Relaxed structures: monolayer GaSe on Pb(110)

The learned potential PET-MAD placed the sheet on the contact. DFT then relaxed the sheet and the contact's outer planes.

The sheet on a slab of the contact (Ga28Pb50Se28), relaxed in r2SCAN+rVV10:
106
Lattice="-1.8751 9.7434 0 -16.8761 -3.2478 0 0 0 28.6737" pbc="T T F"
Pb -13.501 -2.598 7.06
Pb -10.126 -1.949 7.06
Pb -6.75 -1.299 7.06
Pb -3.375 -0.65 7.06
Pb 0 0 7.06
Pb -14.438 2.274 7.06
Pb -11.063 2.923 7.06
Pb -7.688 3.573 7.06
Pb -4.313 4.222 7.06
Pb -0.938 4.872 7.06
Pb -15.657 -0.487 8.553
Pb -12.282 0.162 8.553
Pb -8.907 0.812 8.553
Pb -5.532 1.462 8.553
Pb -2.156 2.111 8.553
Pb -16.595 4.385 8.553
Pb -13.22 5.034 8.553
Pb -9.844 5.684 8.553
Pb -6.469 6.333 8.553
Pb -3.094 6.983 8.553
Pb -13.501 -2.598 10.335
Pb -10.126 -1.949 10.335
Pb -6.75 -1.299 10.335
Pb -3.375 -0.65 10.335
Pb 0 0 10.335
Pb -14.438 2.274 10.335
Pb -11.063 2.923 10.335
Pb -7.688 3.573 10.335
Pb -4.313 4.222 10.335
Pb -0.938 4.872 10.335
Pb -15.657 -0.487 12.155
Pb -12.282 0.162 12.155
Pb -8.907 0.812 12.155
Pb -5.532 1.462 12.155
Pb -2.156 2.111 12.155
Pb -16.595 4.385 12.155
Pb -13.22 5.034 12.155
Pb -9.844 5.684 12.155
Pb -6.469 6.333 12.155
Pb -3.094 6.983 12.155
Pb -13.473 -2.589 13.65
Pb -10.1 -1.936 13.66
Pb -6.732 -1.295 13.678
Pb -17.813 1.63 13.667
Pb -14.45 2.272 13.662
Pb -11.083 2.914 13.656
Pb -7.7 3.566 13.656
Pb -4.314 4.23 13.662
Pb -18.728 6.495 13.657
Pb -5.233 9.084 13.676
Se -16.004 0.237 16.849
Se -12.259 0.237 16.836
Se -8.513 0.241 16.84
Se -4.758 6.733 16.836
Se -4.767 0.248 16.869
Se -1.019 0.248 16.911
Se -17.883 3.494 16.857
Se -14.131 3.496 16.899
Se -10.377 3.492 16.926
Se -6.624 3.487 16.916
Se -2.876 3.485 16.88
Se -16.018 6.733 16.93
Se -12.263 6.722 16.905
Se -8.509 6.724 16.86
Ga -14.127 1.307 18.031
Ga -10.388 1.297 18.039
Ga -0.991 4.574 18.033
Ga -10.372 7.828 18.032
Ga -6.628 7.814 18.02
Ga -2.891 7.803 18.035
Ga -16.021 -1.902 18.068
Ga -12.254 -1.903 18.055
Ga -6.651 1.305 18.051
Ga -2.906 1.328 18.064
Ga -16.022 4.553 18.068
Ga -12.261 4.565 18.088
Ga -8.494 4.582 18.077
Ga -4.737 4.588 18.051
Ga -16.016 -1.912 20.496
Ga -12.258 -1.912 20.487
Ga -14.135 1.322 20.471
Ga -10.39 1.317 20.476
Ga -6.645 1.32 20.483
Ga -2.896 1.328 20.492
Ga -16.018 4.567 20.497
Ga -12.262 4.571 20.512
Ga -8.504 4.578 20.503
Ga -4.751 4.582 20.483
Ga -1.003 4.578 20.471
Ga -10.38 7.827 20.469
Ga -6.636 7.821 20.459
Ga -2.892 7.816 20.471
Se -12.266 0.249 21.649
Se -8.518 0.24 21.645
Se -4.769 0.234 21.639
Se -1.016 0.237 21.636
Se -16.01 0.254 21.647
Se -17.899 3.489 21.646
Se -10.379 3.48 21.648
Se -6.622 3.488 21.641
Se -2.876 3.498 21.641
Se -16.009 6.741 21.64
Se -12.254 6.749 21.642
Se -4.768 6.746 21.64
Se -8.508 6.751 21.64
Se -14.142 3.48 21.651

The sheet on a slab of the contact (Ga28Pb60Se28), relaxed in r2SCAN+rVV10:
116
Lattice="-1.8751 9.7434 0 -16.8761 -3.2478 0 0 0 30.604" pbc="T T F"
Pb -15.657 -0.487 7.171
Pb -12.282 0.162 7.171
Pb -8.907 0.812 7.171
Pb -5.532 1.462 7.171
Pb -2.156 2.111 7.171
Pb -16.595 4.385 7.171
Pb -13.22 5.034 7.171
Pb -9.844 5.684 7.171
Pb -6.469 6.333 7.171
Pb -3.094 6.983 7.171
Pb -13.501 -2.598 8.638
Pb -10.126 -1.949 8.638
Pb -6.75 -1.299 8.638
Pb -3.375 -0.65 8.638
Pb 0 0 8.638
Pb -14.438 2.274 8.638
Pb -11.063 2.923 8.638
Pb -7.688 3.573 8.638
Pb -4.313 4.222 8.638
Pb -0.938 4.872 8.638
Pb -15.657 -0.487 10.568
Pb -12.282 0.162 10.568
Pb -8.907 0.812 10.568
Pb -5.532 1.462 10.568
Pb -2.156 2.111 10.568
Pb -16.595 4.385 10.568
Pb -13.22 5.034 10.568
Pb -9.844 5.684 10.568
Pb -6.469 6.333 10.568
Pb -3.094 6.983 10.568
Pb -13.501 -2.598 12.13
Pb -10.126 -1.949 12.13
Pb -6.75 -1.299 12.13
Pb -3.375 -0.65 12.13
Pb 0 0 12.13
Pb -14.438 2.274 12.13
Pb -11.063 2.923 12.13
Pb -7.688 3.573 12.13
Pb -4.313 4.222 12.13
Pb -0.938 4.872 12.13
Pb -15.657 -0.487 14.079
Pb -12.282 0.162 14.079
Pb -8.907 0.812 14.079
Pb -5.532 1.462 14.079
Pb -2.156 2.111 14.079
Pb -16.595 4.385 14.079
Pb -13.22 5.034 14.079
Pb -9.844 5.684 14.079
Pb -6.469 6.333 14.079
Pb -3.094 6.983 14.079
Pb -11.027 2.936 15.549
Pb -13.52 -2.595 15.572
Pb -0.018 0.005 15.567
Pb -17.783 1.614 15.585
Pb -14.405 2.276 15.553
Pb -7.654 3.588 15.57
Pb -4.285 4.226 15.59
Pb -12.034 7.787 15.562
Pb -8.665 8.429 15.556
Pb -5.281 9.086 15.556
Se -17.179 -0.777 18.717
Se -13.429 -0.769 18.742
Se -4.052 2.461 18.738
Se -13.427 5.716 18.729
Se -9.679 5.717 18.72
Se -5.934 5.723 18.728
Se -9.676 -0.767 18.784
Se -5.923 -0.77 18.803
Se -15.319 2.481 18.798
Se -11.563 2.467 18.814
Se -7.806 2.456 18.786
Se -17.176 5.717 18.756
Se -2.19 5.73 18.76
Se -4.048 8.967 18.79
Ga -15.316 0.291 19.918
Ga -0.287 0.323 19.929
Ga -2.174 3.549 19.902
Ga -9.673 3.576 19.936
Ga -5.915 3.563 19.911
Ga -15.293 6.805 19.913
Ga -11.55 6.787 19.913
Ga -7.81 6.782 19.922
Ga -4.074 6.792 19.939
Ga -11.567 0.288 19.954
Ga -7.804 0.3 19.972
Ga -4.04 0.319 19.957
Ga -17.206 3.566 19.951
Ga -13.443 3.579 19.951
Ga -5.924 3.558 22.349
Ga -2.181 3.553 22.342
Ga -15.314 0.3 22.354
Ga -11.562 0.297 22.382
Ga -7.804 0.3 22.397
Ga -4.048 0.308 22.385
Ga -0.297 0.313 22.363
Ga -17.192 3.557 22.378
Ga -13.435 3.563 22.379
Ga -9.676 3.562 22.368
Ga -15.3 6.804 22.352
Ga -11.557 6.797 22.354
Ga -7.812 6.794 22.359
Ga -4.067 6.797 22.37
Se -17.19 -0.771 23.521
Se -13.445 -0.781 23.527
Se -9.686 -0.789 23.536
Se -5.921 -0.789 23.534
Se -15.311 2.464 23.52
Se -11.553 2.473 23.522
Se -7.798 2.48 23.523
Se -4.053 2.482 23.521
Se -17.173 5.727 23.524
Se -13.432 5.729 23.529
Se -9.687 5.723 23.53
Se -5.941 5.713 23.527
Se -2.19 5.709 23.521
Se -4.041 8.965 23.526
